Relaxed crystal structures

Mg3SiTe (P4/nmm), relaxed in r2SCAN+rVV10:
{"group": "P4/nmm", "origin": 2, "cell": {"a": 4.537, "c": 12.367}, "sites": [["Mg", "2a", 0.75, 0.25, 0], ["Mg", "4f", 0.75, 0.25, 0.2544], ["Si", "2c", 0.25, 0.25, 0.1274], ["Te", "2c", 0.25, 0.25, 0.6124]]}

Mg5Si2Te (P4/nmm), relaxed in r2SCAN+rVV10:
{"group": "P4/nmm", "origin": 2, "cell": {"a": 4.51, "c": 18.736}, "sites": [["Mg", "2a", 0.75, 0.25, 0], ["Mg", "4f", 0.75, 0.25, 0.1683], ["Mg", "4f", 0.75, 0.25, 0.3366], ["Si", "2c", 0.25, 0.25, 0.0842], ["Si", "2c", 0.25, 0.25, 0.7474], ["Te", "2c", 0.25, 0.25, 0.4253]]}

Mg3SiTe (P4/nmm), relaxed in r2SCAN:
{"group": "P4/nmm", "origin": 2, "cell": {"a": 4.545, "c": 12.736}, "sites": [["Mg", "2a", 0.75, 0.25, 0], ["Mg", "4f", 0.75, 0.25, 0.2474], ["Si", "2c", 0.25, 0.25, 0.1239], ["Te", "2c", 0.25, 0.25, 0.623]]}

Mg5O4Te (P4/nmm), relaxed in r2SCAN+rVV10:
{"group": "P4/nmm", "origin": 2, "cell": {"a": 4.246, "c": 14.967}, "sites": [["Mg", "2a", 0.75, 0.25, 0], ["O", "2c", 0.25, 0.25, -0.0006], ["O", "4f", 0.75, 0.25, 0.1409], ["Mg", "2c", 0.25, 0.25, 0.1343], ["Mg", "2c", 0.25, 0.25, 0.8569], ["Mg", "4f", 0.75, 0.25, 0.2926], ["O", "2c", 0.25, 0.25, 0.7272], ["Te", "2c", 0.25, 0.25, 0.4053]]}

TiOTe (P4/nmm), relaxed in r2SCAN+rVV10:
{"group": "P4/nmm", "origin": 2, "cell": {"a": 3.459, "c": 8.908}, "sites": [["O", "2a", 0.75, 0.25, 0], ["Ti", "2c", 0.25, 0.25, 0.1203], ["Te", "2c", 0.25, 0.25, 0.6884]]}

Zr3O4Te2 (P4/nmm), relaxed in r2SCAN+rVV10:
{"group": "P4/nmm", "origin": 2, "cell": {"a": 3.625, "c": 23.09}, "sites": [["O", "2a", 0.75, 0.25, 0], ["O", "4f", 0.75, 0.25, 0.1092], ["O", "2b", 0.75, 0.25, 0.5], ["Zr", "2c", 0.25, 0.25, 0.0548], ["Zr", "2c", 0.25, 0.25, 0.8381], ["Zr", "2c", 0.25, 0.25, 0.4478], ["Te", "2c", 0.25, 0.25, 0.2338], ["Te", "2c", 0.25, 0.25, 0.6243]]}

ZrOTe (R-3m), relaxed in r2SCAN+rVV10:
{"group": "R-3m", "cell": {"a": 3.731, "c": 30.308}, "sites": [["Zr", "6c", 0, 0, 0.12], ["O", "6c", 0, 0, 0.1919], ["Te", "6c", 0, 0, 0.3895]]}

ZrOTe (P213), relaxed in r2SCAN+rVV10:
{"group": "P2_13", "cell": {"a": 6.056}, "sites": [["Zr", "4a", 0.0855, 0.0855, 0.0855], ["Te", "4a", 0.3543, 0.3543, 0.3543], ["O", "4a", 0.6464, 0.6464, 0.6464]]}
